Relaxed surfaces of V7Ti5C8Ge8 (P-3m1)

Miller indices refer to the conventional cell with roughly a = 6.0 Å, c = 11.0 Å. A slab's termination, or an adsorbate's site, needn't be the most stable one. Unless it was free, the lattice is the bulk crystal's, which may come from another functional.

A (0001) slab with F added as an adsorbate (8 C, 1 F, 8 Ge, 5 Ti and 7 V atoms), relaxed in r2SCAN with the first 16 atoms held:
29
Lattice="6.0695 0 0 -3.0347 5.2563 0 0 0 23.1881" pbc="T T F"
Ge 0 0 5.916
Ge 3.035 0.203 5.886
Ge 1.693 2.527 5.886
Ge 4.376 2.527 5.886
Ti 0 3.504 7.92
V 1.512 0.873 8.089
V 4.558 0.873 8.089
V 3.035 3.511 8.089
C 0 1.724 9.067
C 3.035 1.752 9.069
C -1.542 4.394 9.067
C 1.542 4.394 9.067
V 0 0 10.344
Ti 3.035 0 10.344
Ti -1.517 2.628 10.344
Ti 1.517 2.628 10.344
C 1.5 0.853 11.612
C 4.569 0.853 11.612
C 0 3.511 11.624
C 3.035 3.526 11.623
V 0 1.738 12.552
V -1.542 4.386 12.623
V 1.542 4.386 12.623
Ti 3.035 1.764 12.749
Ge 0 0.084 14.727
Ge 0 4.676 14.679
Ge -1.354 2.473 14.808
Ge 1.354 2.473 14.808
F 3.035 0.064 16.3

A (0001) slab (8 C, 8 Ge, 5 Ti and 7 V atoms), relaxed in r2SCAN with the first 16 atoms held:
28
Lattice="6.0695 0 0 -3.0347 5.2563 0 0 0 23.1881" pbc="T T F"
Ge 0 0 5.916
Ge 3.035 0.203 5.886
Ge 1.693 2.527 5.886
Ge 4.376 2.527 5.886
Ti 0 3.504 7.92
V 1.512 0.873 8.089
V 4.558 0.873 8.089
V 3.035 3.511 8.089
C 0 1.724 9.067
C 3.035 1.752 9.069
C -1.542 4.394 9.067
C 1.542 4.394 9.067
V 0 0 10.344
Ti 3.035 0 10.344
Ti -1.517 2.628 10.344
Ti 1.517 2.628 10.344
C 1.493 0.86 11.619
C 4.577 0.86 11.619
C 0 3.507 11.62
C 3.035 3.532 11.624
V 0 1.746 12.59
V -1.523 4.382 12.599
V 1.523 4.382 12.599
Ti 3.035 1.748 12.766
Ge 0 0.044 14.765
Ge -1.345 2.711 14.799
Ge 1.345 2.711 14.799
Ge 0 5.042 14.827
